Relaxed structures: P213 CoSi(110) on P21/m Nb2Se3(10-1)

4 cells of CoSi(110) on 3 of Nb2Se3(10-1), with [1-1-2] along [010]; the film is strained by −1.4% and −3.4% in the plane and +2.0% along its normal. The learned potential PET-MAD placed the film on the substrate, for up to three pairs of terminations. DFT then relaxed up to 6 Å on each side of the interface, with the rest of the substrate held and the rest of the film rigid, and the same atoms of each slab alone.

The interface (64 Co, 24 Nb, 36 Se and 64 Si atoms), relaxed in r2SCAN+rVV10:
188
Lattice="-10.3585 0 0 -3.4528 -9.9641 0 0 0 38.4" pbc="T T F"
Se -11.221 -3.519 7.516
Se -7.769 -3.519 7.516
Se -4.316 -3.519 7.516
Se -9.49 -0.24 7.654
Se -6.037 -0.24 7.654
Se -2.584 -0.24 7.654
Se -9.49 -6.506 8.015
Se -6.037 -6.506 8.015
Se -2.584 -6.506 8.015
Nb -11.216 -8.343 8.483
Nb -7.763 -8.343 8.483
Nb -4.31 -8.343 8.483
Nb -7.767 -1.645 9.227
Nb -4.314 -1.645 9.227
Nb -0.861 -1.645 9.227
Nb -9.496 -4.06 9.359
Nb -6.044 -4.06 9.359
Nb -2.591 -4.06 9.359
Nb -9.493 -7.306 10.528
Nb -6.04 -7.306 10.528
Nb -2.587 -7.306 10.528
Se -11.219 -9.197 10.82
Se -7.766 -9.197 10.82
Se -4.313 -9.197 10.82
Se -9.493 -2.169 11.027
Se -6.04 -2.169 11.027
Se -2.587 -2.169 11.027
Se -11.217 -5.3 11.174
Se -7.764 -5.3 11.174
Se -4.311 -5.3 11.174
Se -6.001 -7.415 13.418
Se -2.6 -7.391 13.411
Se -9.495 -7.445 13.485
Se -7.839 -0.611 13.503
Se -0.763 -0.627 13.546
Se -4.342 -0.671 13.65
Se -6.077 -3.603 13.93
Se -2.554 -3.569 13.851
Se -9.472 -3.602 13.985
Nb -11.215 -5.45 14.221
Nb -7.765 -5.487 14.227
Nb -4.306 -5.418 14.173
Nb -11.406 -8.666 15.137
Nb -7.544 -8.623 15.142
Nb -4.258 -8.646 15.187
Nb -6.293 -1.322 15.341
Nb -2.434 -1.236 15.287
Nb -9.415 -1.27 15.419
Nb -2.672 -4.408 16.273
Nb -9.514 -4.529 16.395
Nb -6.04 -4.509 16.375
Se -4.289 -6.354 16.607
Se -9.482 -9.21 16.735
Se -7.822 -6.406 16.654
Se -11.348 -6.297 16.714
Se -4.402 -2.391 16.881
Se -5.966 -9.334 16.987
Se -0.928 -2.477 17.042
Se -12.878 -9.3 17.111
Se -7.771 -2.544 17.12
Si -6.415 -5.923 18.936
Si -2.881 -3.722 18.909
Si -9.861 -8.526 18.996
Si -9.775 -1.087 19.047
Si -5.142 -9.42 19.448
Si -8.648 -4.462 19.441
Si -5.049 -1.94 19.371
Co -1.511 -1.733 19.432
Co -11.982 -9.179 19.46
Si -12.031 -6.934 19.481
Co -8.527 -6.718 19.489
Co -5.064 -4.209 19.547
Co -7.159 -2.862 20.049
Co -3.712 -7.824 20.186
Co -10.621 -5.337 20.18
Co -3.682 -0.354 20.171
Co -6.312 -7.716 20.355
Co -2.857 -5.29 20.439
Co -6.28 -0.304 20.377
Co -9.715 -2.779 20.461
Si -8.273 -8.54 20.939
Si -4.849 -6.051 20.967
Si -1.361 -3.553 20.966
Co -3.466 -2.804 20.965
Si -8.249 -1.064 20.988
Co -10.4 -7.782 21.087
Co -6.966 -5.254 21.072
Co -10.384 -0.296 21.072
Si -12.515 -8.516 21.64
Si -9.058 -6.033 21.623
Si -5.611 -3.515 21.615
Si -2.128 -1.062 21.601
Si -4.76 -8.49 22.02
Si -11.654 -6.011 22.042
Si -8.177 -3.499 22.011
Si -4.734 -1.028 22.013
Si -10.24 -9.457 22.606
Co -6.804 -9.204 22.63
Si -6.804 -6.958 22.587
Si -3.352 -4.466 22.584
Co -10.251 -4.226 22.649
Si -10.246 -1.975 22.618
Co -6.79 -1.737 22.64
Co -3.36 -6.721 22.658
Co -8.889 -7.773 23.266
Co -5.443 -5.282 23.267
Co -1.986 -2.797 23.251
Co -8.881 -0.3 23.274
Co -11.475 -7.749 23.542
Co -8.021 -5.251 23.523
Co -4.567 -2.766 23.52
Co -1.123 -0.276 23.531
Si -3.127 -8.523 24.192
Co -5.222 -7.756 24.181
Si -10.027 -6.026 24.189
Co -12.124 -5.264 24.184
Si -6.573 -3.531 24.186
Co -8.666 -2.776 24.182
Si -3.122 -1.048 24.18
Co -5.212 -0.286 24.184
Si -7.333 -8.508 24.797
Si -3.881 -6.017 24.797
Si -10.786 -3.526 24.797
Si -7.333 -1.034 24.797
Si -9.919 -8.501 25.187
Si -6.466 -6.01 25.187
Si -3.013 -3.519 25.187
Si -9.919 -1.028 25.187
Si -5.071 -9.442 25.752
Co -11.982 -9.205 25.773
Si -11.977 -6.951 25.752
Co -8.529 -6.714 25.773
Si -8.524 -4.46 25.752
Co -5.076 -4.223 25.773
Si -5.071 -1.969 25.752
Co -1.623 -1.732 25.773
Co -3.706 -7.764 26.406
Co -10.611 -5.273 26.406
Co -7.158 -2.782 26.406
Co -3.706 -0.29 26.406
Co -6.303 -7.752 26.665
Co -2.85 -5.261 26.665
Co -9.756 -2.77 26.665
Co -6.303 -0.279 26.665
Co -10.394 -7.764 27.314
Co -6.941 -5.273 27.314
Co -3.489 -2.782 27.314
Co -10.394 -0.291 27.314
Si -8.316 -8.506 27.352
Si -4.863 -6.015 27.352
Si -1.41 -3.524 27.352
Si -8.316 -1.033 27.352
Si -12.508 -8.529 27.936
Si -9.055 -6.038 27.936
Si -5.602 -3.547 27.936
Si -2.149 -1.056 27.936
Si -4.742 -8.495 28.301
Si -11.647 -6.004 28.301
Si -8.195 -3.513 28.301
Si -4.742 -1.022 28.301
Co -6.808 -9.195 28.832
Co -3.355 -6.704 28.832
Co -10.261 -4.213 28.832
Co -6.808 -1.722 28.832
Si -10.267 -9.415 29.02
Si -6.814 -6.924 29.02
Si -3.361 -4.433 29.02
Si -10.267 -1.942 29.02
Co -8.869 -7.773 29.564
Co -5.416 -5.282 29.564
Co -1.964 -2.791 29.564
Co -8.869 -0.3 29.564
Co -11.523 -7.713 29.749
Co -8.07 -5.222 29.749
Co -4.617 -2.731 29.749
Co -1.165 -0.24 29.749
Co -5.189 -7.758 30.404
Co -12.095 -5.267 30.404
Co -8.642 -2.776 30.404
Co -5.189 -0.285 30.404
Si -3.124 -8.558 30.464
Si -10.029 -6.067 30.464
Si -6.577 -3.576 30.464
Si -3.124 -1.085 30.464
Si -7.238 -8.576 30.991
Si -3.785 -6.085 30.991
Si -10.691 -3.594 30.991
Si -7.238 -1.103 30.991

The strained slab of P213 CoSi(110) alone (64 Co and 64 Si atoms), relaxed in r2SCAN+rVV10:
128
Lattice="-10.3585 0 0 -3.4528 -9.9641 0 0 0 25.6" pbc="T T F"
Si -9.923 -8.413 6.734
Si -6.47 -5.922 6.734
Si -3.017 -3.431 6.734
Si -9.923 -0.94 6.734
Si -5.122 -9.449 7.255
Si -12.027 -6.958 7.255
Si -8.574 -4.467 7.255
Si -5.122 -1.976 7.255
Co -11.964 -9.196 7.352
Co -8.511 -6.705 7.352
Co -5.058 -4.214 7.352
Co -1.606 -1.723 7.352
Co -3.697 -7.861 7.978
Co -10.603 -5.37 7.978
Co -7.15 -2.879 7.978
Co -3.697 -0.388 7.978
Co -6.3 -7.747 8.159
Co -2.847 -5.256 8.159
Co -9.753 -2.765 8.159
Co -6.3 -0.274 8.159
Si -8.271 -8.56 8.73
Si -4.819 -6.069 8.73
Si -1.366 -3.578 8.73
Si -8.271 -1.087 8.73
Co -10.378 -7.788 8.912
Co -6.926 -5.297 8.912
Co -3.473 -2.806 8.912
Co -10.378 -0.315 8.912
Si -12.505 -8.526 9.456
Si -9.053 -6.035 9.456
Si -5.6 -3.544 9.456
Si -2.147 -1.053 9.456
Si -4.753 -8.507 9.825
Si -11.659 -6.016 9.825
Si -8.206 -3.525 9.825
Si -4.753 -1.034 9.825
Si -10.252 -9.472 10.404
Co -6.804 -9.22 10.448
Si -6.799 -6.981 10.404
Co -3.352 -6.729 10.448
Si -3.346 -4.49 10.404
Co -10.257 -4.238 10.448
Si -10.252 -1.999 10.404
Co -6.804 -1.747 10.448
Co -8.893 -7.791 11.088
Co -5.44 -5.3 11.088
Co -1.987 -2.809 11.088
Co -8.893 -0.318 11.088
Co -11.474 -7.759 11.351
Co -8.021 -5.268 11.351
Co -4.568 -2.777 11.351
Co -1.115 -0.286 11.351
Si -3.121 -8.531 12.002
Co -5.215 -7.776 11.986
Si -10.027 -6.04 12.002
Co -12.121 -5.285 11.986
Si -6.574 -3.549 12.002
Co -8.668 -2.794 11.986
Si -3.121 -1.058 12.002
Co -5.215 -0.303 11.986
Si -7.333 -8.526 12.61
Si -3.88 -6.035 12.61
Si -10.786 -3.544 12.61
Si -7.333 -1.053 12.61
Si -9.919 -8.52 13.001
Si -6.466 -6.029 13.001
Si -3.013 -3.538 13.001
Si -9.919 -1.047 13.001
Si -5.071 -9.461 13.566
Co -11.981 -9.224 13.587
Si -11.977 -6.97 13.566
Co -8.528 -6.733 13.587
Si -8.524 -4.479 13.566
Co -5.076 -4.242 13.587
Si -5.071 -1.988 13.566
Co -1.623 -1.751 13.587
Co -3.705 -7.782 14.22
Co -10.611 -5.291 14.22
Co -7.158 -2.8 14.22
Co -3.705 -0.309 14.22
Co -6.303 -7.771 14.479
Co -2.85 -5.279 14.479
Co -9.756 -2.788 14.479
Co -6.303 -0.297 14.479
Co -10.394 -7.783 15.128
Co -6.941 -5.292 15.128
Co -3.488 -2.801 15.128
Co -10.394 -0.31 15.128
Si -8.316 -8.524 15.166
Si -4.863 -6.033 15.166
Si -1.41 -3.542 15.166
Si -8.316 -1.051 15.166
Si -12.507 -8.548 15.75
Si -9.055 -6.057 15.75
Si -5.602 -3.566 15.75
Si -2.149 -1.075 15.75
Si -4.742 -8.513 16.115
Si -11.647 -6.022 16.115
Si -8.194 -3.531 16.115
Si -4.742 -1.04 16.115
Co -6.808 -9.213 16.646
Co -3.355 -6.723 16.646
Co -10.261 -4.231 16.646
Co -6.808 -1.74 16.646
Si -10.267 -9.433 16.833
Si -6.814 -6.942 16.833
Si -3.361 -4.451 16.833
Si -10.267 -1.96 16.833
Co -8.869 -7.791 17.378
Co -5.416 -5.3 17.378
Co -1.963 -2.809 17.378
Co -8.869 -0.318 17.378
Co -11.523 -7.731 17.562
Co -8.07 -5.24 17.562
Co -4.617 -2.749 17.562
Co -1.164 -0.258 17.562
Co -5.189 -7.776 18.218
Co -12.094 -5.285 18.218
Co -8.642 -2.794 18.218
Co -5.189 -0.303 18.218
Si -3.123 -8.577 18.278
Si -10.029 -6.086 18.278
Si -6.576 -3.595 18.278
Si -3.123 -1.104 18.278
Si -7.238 -8.595 18.804
Si -3.785 -6.104 18.804
Si -10.691 -3.613 18.804
Si -7.238 -1.122 18.804
